Relaxed structures from a DFT study of the ligand transfer F* + SiCl2(CH3)2 → Cl* + SiFCl(CH3)2, which hands Cl to the added Al atom (originally bonded to 5 F) on α-AlF3(01-12) with one added AlF3 unit

They can include metastable forms and reference structures, such as a clean host or a free molecule. Learned potentials proposed many of the starting structures, and made any amorphous part.

A slab (Al49C2Cl2F147H6Si), relaxed in r2SCAN+rVV10 with the first 56 atoms held:
207
Lattice="13.872 0 0 0.5614 13.8607 0 0 0 30" pbc="T T F"
F 6.68 0.451 6
F 13.616 0.451 6.001
F 3.353 3.916 6
F 10.285 3.914 6.001
F 6.958 7.379 6.001
F 13.898 7.383 6
F 3.633 10.847 6
F 10.57 10.849 6
F 1.965 0.369 7.363
F 8.901 0.369 7.363
F 3.991 1.794 7.396
F 10.927 1.794 7.397
F 5.574 3.834 7.363
F 12.509 3.834 7.362
F 0.663 5.26 7.395
F 7.6 5.259 7.396
F 2.246 7.3 7.363
F 9.181 7.299 7.362
F 4.272 8.725 7.396
F 11.207 8.725 7.395
F 5.854 10.765 7.363
F 12.791 10.765 7.363
F 0.944 12.19 7.396
F 7.88 12.19 7.396
Al 0.153 0.141 7.579
Al 7.089 0.141 7.579
Al 3.762 3.606 7.579
Al 10.697 3.606 7.58
Al 0.434 7.072 7.579
Al 7.37 7.071 7.579
Al 4.042 10.536 7.579
Al 10.978 10.537 7.579
Al 3.605 0.18 7.966
Al 10.541 0.18 7.967
Al 0.277 3.646 7.966
Al 7.214 3.645 7.967
Al 3.886 7.111 7.966
Al 10.822 7.111 7.965
Al 0.559 10.576 7.966
Al 7.494 10.576 7.966
F 6.93 1.913 8.076
F 13.866 1.913 8.076
F 2.002 3.298 8.083
F 8.938 3.297 8.086
F 3.603 5.378 8.076
F 10.539 5.378 8.075
F 5.611 6.763 8.085
F 12.546 6.763 8.082
F 7.211 8.843 8.075
F 14.147 8.843 8.077
F 2.283 10.227 8.084
F 9.219 10.228 8.083
F 3.883 12.308 8.076
F 10.819 12.308 8.077
F 5.891 13.693 8.084
F 12.827 13.693 8.084
F 11.03 3.35 9.419
F 0.792 6.848 9.447
F 7.744 6.804 9.425
F 4.421 10.251 9.416
F 11.351 10.274 9.428
F 8.044 13.734 9.424
F 1.081 13.761 9.448
F 4.102 3.345 9.454
F 3.294 0.623 9.602
F 10.249 0.602 9.624
F 6.95 4.063 9.625
F 13.876 4.065 9.597
F 3.569 7.526 9.616
F 10.519 7.541 9.616
F 7.18 10.996 9.617
F 14.114 10.95 9.623
F 5.479 0.592 10.848
F 4.567 12.387 10.828
F 12.407 0.607 10.937
F 7.651 2.009 10.91
F 4.279 5.464 10.883
F 11.2 5.491 10.893
F 5.727 7.52 10.874
F 7.871 8.944 10.894
F 2.406 10.969 10.878
F 9.338 11 10.887
F 11.499 12.414 10.891
F 0.687 2.007 10.991
F 2.131 4.046 11.039
F 9.074 4.089 10.981
F 12.666 7.574 10.951
F 0.947 8.931 10.991
Al 7.226 0.274 11.142
Al 10.813 3.741 11.149
Al 7.473 7.199 11.141
Al 4.156 10.656 11.128
Al 11.093 10.678 11.145
Al 0.288 0.254 11.205
Al 3.907 3.725 11.208
Al 0.543 7.203 11.208
Al 3.763 0.257 11.301
Al 0.378 3.756 11.309
Al 4.013 7.189 11.349
Al 10.691 0.285 11.367
Al 7.358 3.736 11.382
Al 10.946 7.224 11.353
Al 0.689 10.663 11.368
Al 7.626 10.674 11.355
F 12.507 3.363 11.472
F 13.967 5.517 11.517
F 3.516 2.004 11.643
F 10.403 2.044 11.631
F 5.635 3.354 11.565
F 7.084 5.501 11.626
F 2.269 6.851 11.61
F 9.19 6.889 11.604
F 3.773 8.96 11.612
F 10.678 8.988 11.618
F 12.802 10.345 11.634
F 5.872 10.351 11.618
F 7.382 12.438 11.621
F 14.308 12.404 11.581
F 2.589 13.767 11.582
F 9.496 13.8 11.622
F 6.9 0.732 12.892
F 3.827 4.191 12.942
F 10.697 4.2 12.933
F 7.157 7.656 12.88
F 3.845 11.137 12.87
F 10.781 11.155 12.886
F 0.035 0.532 12.958
F 0.419 3.705 13.047
F 14.171 7.5 13.011
F 4.796 13.746 12.988
F 11.07 0.004 13.089
F 7.693 3.482 13.126
F 4.399 6.93 13.067
F 11.297 6.962 13.073
F 1.083 10.447 13.1
F 8.005 10.401 13.083
F 2.207 0.643 14.235
F 4.358 2.042 14.302
F 9.066 0.631 14.428
F 11.241 2.159 14.398
F 2.377 7.542 14.444
F 9.288 7.606 14.398
F 4.534 9.052 14.386
F 11.463 9.102 14.431
F 5.989 11.026 14.438
F 8.145 12.532 14.435
Al 7.328 0.409 14.537
F 2.242 3.342 14.484
F 7.871 5.6 14.483
Al 7.553 7.333 14.53
Al 4.251 10.78 14.51
Al 11.184 10.838 14.533
F 12.932 11.073 14.468
Al 10.925 3.88 14.619
F 5.731 4.07 14.645
F 1.303 12.513 14.552
Al 3.926 0.345 14.718
Al 0.45 0.391 14.72
F 13.881 2.1 14.738
Al 3.982 3.787 14.697
F 0.884 5.506 14.718
Al 0.539 3.764 14.836
Al 0.647 7.307 14.763
Al 10.856 0.407 14.916
Al 4.128 7.285 14.897
Al 11.036 7.353 14.891
Al 0.832 10.799 14.927
Al 7.757 10.777 14.921
Al 7.493 3.847 14.997
F 12.62 0.036 15.14
F 5.676 0.065 15.125
F 9.298 3.509 15.107
F 12.635 4.135 15.075
F 3.742 5.508 15.11
F 10.683 5.559 15.103
F 5.93 6.979 15.085
F 12.8 7.016 15.081
F 0.471 9.029 15.108
F 7.418 8.98 15.144
F 2.648 10.457 15.139
F 9.555 10.488 15.108
F 4.131 12.462 15.115
F 7.192 2.028 15.191
F 11.042 12.47 15.163
F 1.09 0.81 16.402
F 3.511 0.854 16.374
F 3.606 3.274 16.413
F 10.546 0.871 16.487
F 1.047 3.396 16.541
F 3.933 7.761 16.487
F 10.743 7.753 16.488
F 0.563 11.133 16.548
F 7.467 11.193 16.507
F 7.352 4.24 16.606
Al 2.298 2.094 16.959
Cl 1.041 6.827 17.146
H 13.019 9.704 17.605
H 2.212 10.015 17.839
H 12.202 8.293 18.327
C 12.981 9.041 18.47
F 2.324 2.049 18.587
Si 0.759 8.285 18.726
H 3.154 8.765 18.688
C 2.243 9.361 18.711
H 12.735 9.647 19.346
H 2.239 9.984 19.608
Cl 0.759 7.068 20.364

A slab (Al49C2Cl2F147H6Si), relaxed in r2SCAN+rVV10 with the first 56 atoms held:
207
Lattice="13.872 0 0 0.5614 13.8607 0 0 0 30" pbc="T T F"
F 6.68 0.451 6
F 13.616 0.451 6.001
F 3.353 3.916 6
F 10.285 3.914 6.001
F 6.958 7.379 6.001
F 13.898 7.383 6
F 3.633 10.847 6
F 10.57 10.849 6
F 1.965 0.369 7.363
F 8.901 0.369 7.363
F 3.991 1.794 7.396
F 10.927 1.794 7.397
F 5.574 3.834 7.363
F 12.509 3.834 7.362
F 0.663 5.26 7.395
F 7.6 5.259 7.396
F 2.246 7.3 7.363
F 9.181 7.299 7.362
F 4.272 8.725 7.396
F 11.207 8.725 7.395
F 5.854 10.765 7.363
F 12.791 10.765 7.363
F 0.944 12.19 7.396
F 7.88 12.19 7.396
Al 0.153 0.141 7.579
Al 7.089 0.141 7.579
Al 3.762 3.606 7.579
Al 10.697 3.606 7.58
Al 0.434 7.072 7.579
Al 7.37 7.071 7.579
Al 4.042 10.536 7.579
Al 10.978 10.537 7.579
Al 3.605 0.18 7.966
Al 10.541 0.18 7.967
Al 0.277 3.646 7.966
Al 7.214 3.645 7.967
Al 3.886 7.111 7.966
Al 10.822 7.111 7.965
Al 0.559 10.576 7.966
Al 7.494 10.576 7.966
F 6.93 1.913 8.076
F 13.866 1.913 8.076
F 2.002 3.298 8.083
F 8.938 3.297 8.086
F 3.603 5.378 8.076
F 10.539 5.378 8.075
F 5.611 6.763 8.085
F 12.546 6.763 8.082
F 7.211 8.843 8.075
F 14.147 8.843 8.077
F 2.283 10.227 8.084
F 9.219 10.228 8.083
F 3.883 12.308 8.076
F 10.819 12.308 8.077
F 5.891 13.693 8.084
F 12.827 13.693 8.084
F 11.03 3.351 9.42
F 7.747 6.803 9.423
F 0.793 6.855 9.446
F 4.42 10.252 9.417
F 11.349 10.274 9.43
F 8.043 13.734 9.424
F 4.098 3.345 9.454
F 1.08 13.769 9.451
F 3.293 0.622 9.602
F 10.248 0.603 9.623
F 13.877 4.05 9.6
F 6.948 4.064 9.624
F 3.565 7.525 9.614
F 10.518 7.542 9.615
F 14.114 10.941 9.625
F 7.179 10.996 9.617
F 5.476 0.591 10.847
F 4.566 12.386 10.83
F 12.404 0.613 10.941
F 7.649 2.009 10.909
F 4.275 5.462 10.881
F 11.2 5.492 10.893
F 5.726 7.517 10.868
F 12.665 7.58 10.946
F 7.871 8.944 10.891
F 2.405 10.969 10.877
F 9.336 10.999 10.889
F 11.497 12.415 10.891
F 0.686 2.009 11.018
F 2.127 4.046 11.048
F 9.071 4.09 10.979
F 0.945 8.93 11.015
Al 7.222 0.274 11.142
Al 10.81 3.742 11.148
Al 7.473 7.199 11.137
Al 4.154 10.655 11.13
Al 11.092 10.68 11.146
Al 0.285 0.254 11.21
Al 3.904 3.723 11.208
Al 0.54 7.201 11.211
Al 3.76 0.256 11.302
Al 0.373 3.758 11.318
Al 4.011 7.187 11.345
Al 10.947 7.227 11.349
Al 10.688 0.285 11.367
Al 7.355 3.736 11.381
Al 0.688 10.667 11.374
Al 7.624 10.673 11.355
F 12.503 3.362 11.478
F 13.956 5.517 11.495
F 3.514 2.004 11.642
F 10.398 2.045 11.631
F 5.633 3.354 11.563
F 7.085 5.501 11.625
F 2.266 6.849 11.61
F 9.192 6.889 11.605
F 3.771 8.958 11.61
F 10.677 8.988 11.621
F 5.871 10.349 11.617
F 12.799 10.347 11.637
F 7.38 12.437 11.621
F 14.299 12.408 11.569
F 2.586 13.765 11.584
F 9.493 13.8 11.621
F 6.894 0.733 12.891
F 3.824 4.187 12.942
F 10.69 4.205 12.93
F 7.151 7.659 12.873
F 3.846 11.136 12.873
F 10.775 11.156 12.887
F 0.03 0.515 12.967
F 14.156 7.455 13.021
F 4.79 13.749 12.991
F 11.064 0.001 13.089
F 7.694 3.482 13.125
F 0.4 3.75 13.062
F 4.395 6.923 13.06
F 11.321 6.967 13.071
F 7.997 10.399 13.086
F 1.086 10.48 13.101
F 2.2 0.644 14.242
F 4.346 2.042 14.307
F 9.29 7.61 14.348
F 9.059 0.632 14.422
F 11.235 2.16 14.378
F 2.372 7.534 14.448
F 4.525 9.047 14.368
F 11.466 9.109 14.449
F 8.135 12.531 14.434
Al 7.321 0.408 14.535
F 2.231 3.355 14.487
F 7.882 5.601 14.483
Al 7.557 7.333 14.519
Al 4.239 10.773 14.517
Al 11.185 10.852 14.535
F 5.982 11.013 14.452
F 12.925 11.097 14.457
Al 10.918 3.876 14.614
F 5.728 4.066 14.639
F 1.298 12.517 14.597
Al 3.918 0.341 14.723
Al 0.443 0.393 14.73
F 13.881 2.106 14.728
Al 3.976 3.786 14.697
F 0.864 5.514 14.791
Al 0.641 7.312 14.776
Al 10.848 0.413 14.914
Al 0.531 3.771 14.852
Al 4.134 7.282 14.886
Al 11.025 7.359 14.868
Al 0.822 10.799 14.949
Al 7.753 10.775 14.925
Al 7.487 3.847 14.994
F 0.435 9.038 15.038
F 5.67 0.067 15.126
F 12.61 0.051 15.149
F 9.295 3.509 15.111
F 12.619 4.127 15.101
F 3.741 5.506 15.105
F 10.68 5.562 15.089
F 5.936 6.971 15.064
F 12.791 7.027 15.14
F 2.638 10.451 15.142
F 9.555 10.495 15.107
F 4.125 12.46 15.112
F 7.188 2.028 15.191
F 7.431 8.973 15.151
F 11.032 12.481 15.172
F 1.081 0.821 16.41
F 3.506 0.85 16.382
F 3.598 3.274 16.414
F 10.534 0.903 16.477
F 10.678 7.729 16.467
F 3.969 7.756 16.475
F 7.468 11.192 16.511
F 1.037 3.396 16.555
F 7.343 4.242 16.602
F 0.524 11.086 16.567
Al 2.297 2.093 16.965
Cl 1.222 7.126 17.168
H 11.947 5.853 17.464
H 12.23 9.022 17.519
C 12.455 5.821 18.427
C 12.799 8.973 18.447
H 13.571 9.742 18.445
H 13.041 4.905 18.518
F 2.315 2.064 18.595
Si 13.526 7.302 18.637
H 11.693 5.819 19.209
H 12.107 9.158 19.273
Cl 0.707 7.151 20.375

A slab (Al49C2Cl2F147H6Si), relaxed in r2SCAN+rVV10 with the first 56 atoms held:
207
Lattice="13.872 0 0 0.5614 13.8607 0 0 0 30" pbc="T T F"
F 6.68 0.451 6
F 13.616 0.451 6.001
F 3.353 3.916 6
F 10.285 3.914 6.001
F 6.958 7.379 6.001
F 13.898 7.383 6
F 3.633 10.847 6
F 10.57 10.849 6
F 1.965 0.369 7.363
F 8.901 0.369 7.363
F 3.991 1.794 7.396
F 10.927 1.794 7.397
F 5.574 3.834 7.363
F 12.509 3.834 7.362
F 0.663 5.26 7.395
F 7.6 5.259 7.396
F 2.246 7.3 7.363
F 9.181 7.299 7.362
F 4.272 8.725 7.396
F 11.207 8.725 7.395
F 5.854 10.765 7.363
F 12.791 10.765 7.363
F 0.944 12.19 7.396
F 7.88 12.19 7.396
Al 0.153 0.141 7.579
Al 7.089 0.141 7.579
Al 3.762 3.606 7.579
Al 10.697 3.606 7.58
Al 0.434 7.072 7.579
Al 7.37 7.071 7.579
Al 4.042 10.536 7.579
Al 10.978 10.537 7.579
Al 3.605 0.18 7.966
Al 10.541 0.18 7.967
Al 0.277 3.646 7.966
Al 7.214 3.645 7.967
Al 3.886 7.111 7.966
Al 10.822 7.111 7.965
Al 0.559 10.576 7.966
Al 7.494 10.576 7.966
F 6.93 1.913 8.076
F 13.866 1.913 8.076
F 2.002 3.298 8.083
F 8.938 3.297 8.086
F 3.603 5.378 8.076
F 10.539 5.378 8.075
F 5.611 6.763 8.085
F 12.546 6.763 8.082
F 7.211 8.843 8.075
F 14.147 8.843 8.077
F 2.283 10.227 8.084
F 9.219 10.228 8.083
F 3.883 12.308 8.076
F 10.819 12.308 8.077
F 5.891 13.693 8.084
F 12.827 13.693 8.084
F 11.039 3.352 9.423
F 0.812 6.845 9.405
F 7.742 6.801 9.421
F 4.416 10.251 9.418
F 11.351 10.273 9.43
F 4.091 3.347 9.456
F 1.085 13.782 9.457
F 8.027 13.752 9.458
F 3.308 0.624 9.604
F 10.253 0.604 9.623
F 6.948 4.046 9.627
F 13.879 4.021 9.608
F 3.557 7.531 9.611
F 10.496 7.543 9.61
F 7.182 10.989 9.619
F 14.119 10.953 9.625
F 4.566 12.386 10.831
F 5.485 0.596 10.904
F 12.411 0.616 10.931
F 4.259 5.467 10.876
F 11.198 5.495 10.886
F 5.718 7.517 10.862
F 12.652 7.592 10.881
F 7.868 8.935 10.89
F 2.404 10.97 10.892
F 9.34 10.994 10.896
F 11.513 12.411 10.885
F 7.648 2.002 10.972
F 9.07 4.087 10.97
F 0.948 8.937 10.966
F 0.684 2.026 11.085
F 2.118 4.057 11.07
Al 0.529 7.216 11.126
Al 7.466 7.196 11.135
Al 4.157 10.655 11.132
Al 11.095 10.681 11.149
Al 0.286 0.256 11.216
Al 7.23 0.264 11.217
Al 3.901 3.724 11.208
Al 10.807 3.743 11.151
Al 3.764 0.258 11.304
Al 0.367 3.778 11.342
Al 4.003 7.19 11.339
Al 10.939 7.228 11.341
Al 10.695 0.283 11.364
Al 7.354 3.734 11.387
F 13.938 5.544 11.434
Al 0.689 10.666 11.379
Al 7.626 10.664 11.359
F 12.504 3.377 11.511
F 3.505 2.008 11.641
F 10.407 2.046 11.629
F 5.628 3.361 11.565
F 7.075 5.501 11.61
F 2.243 6.861 11.594
F 9.186 6.887 11.607
F 3.763 8.958 11.61
F 10.679 8.988 11.619
F 5.869 10.338 11.616
F 12.805 10.337 11.635
F 7.379 12.416 11.633
F 14.306 12.402 11.581
F 2.586 13.769 11.579
F 9.515 13.781 11.626
F 3.826 4.196 12.938
F 10.676 4.223 12.928
F 14.089 7.496 12.923
F 7.131 7.636 12.875
F 3.847 11.127 12.876
F 10.797 11.162 12.893
F 0.02 0.498 12.968
F 6.955 0.656 12.988
F 4.772 13.743 12.989
F 7.694 3.532 13.128
F 0.379 3.925 13.104
F 4.387 6.925 13.054
F 11.326 6.967 13.059
F 1.066 10.424 13.118
F 7.999 10.36 13.083
F 11.655 13.858 13.079
F 2.191 0.648 14.233
F 4.321 2.055 14.301
F 11.255 2.179 14.333
F 9.098 0.63 14.424
F 2.329 7.497 14.353
F 9.277 7.594 14.351
F 4.504 9.039 14.389
F 11.461 9.101 14.407
F 8.127 12.475 14.424
F 2.212 3.415 14.487
F 7.856 5.605 14.528
Al 7.535 7.328 14.524
Al 4.241 10.776 14.522
Al 11.191 10.846 14.545
F 5.977 11.002 14.46
F 12.942 11.044 14.497
Al 10.916 3.883 14.611
Al 0.603 7.322 14.599
F 1.293 12.506 14.595
Al 3.911 0.341 14.708
Al 0.446 0.394 14.72
Al 7.36 0.36 14.717
F 13.921 2.131 14.678
Al 3.969 3.795 14.689
F 5.714 4.095 14.668
Al 10.867 0.431 14.893
Al 0.521 3.806 14.891
Al 4.098 7.28 14.876
Al 11.017 7.368 14.876
Al 7.759 10.754 14.919
Al 7.483 3.845 14.994
F 0.864 5.589 15.011
Al 0.835 10.784 14.982
F 5.628 0.062 15.128
F 12.626 0.062 15.139
F 7.149 2.071 15.121
F 9.299 3.513 15.116
F 12.617 4.131 15.133
F 3.72 5.51 15.093
F 10.69 5.571 15.082
F 5.9 6.993 15.094
F 12.812 7.046 15.104
F 7.42 8.957 15.139
F 2.641 10.446 15.145
F 9.567 10.485 15.114
F 4.103 12.461 15.106
F 0.514 8.967 15.153
F 11.064 12.485 15.175
F 1.063 0.828 16.408
F 3.481 0.868 16.359
F 3.578 3.285 16.41
F 3.768 7.722 16.45
F 10.635 0.971 16.458
F 10.71 7.766 16.465
F 7.467 11.073 16.527
F 1.026 3.382 16.577
F 7.356 4.201 16.622
F 0.549 11.078 16.594
Al 2.282 2.088 16.962
Cl 8.502 13.84 17.067
H 5.531 2.181 17.423
Cl 5.507 12.761 18.294
C 5.863 1.967 18.437
Si 6.454 0.237 18.591
F 2.369 2.049 18.593
H 6.665 2.671 18.665
H 5.022 2.136 19.113
H 8.294 12.625 20.07
C 7.953 13.66 20.112
H 8.257 0.452 20.231
H 7.306 13.775 20.984
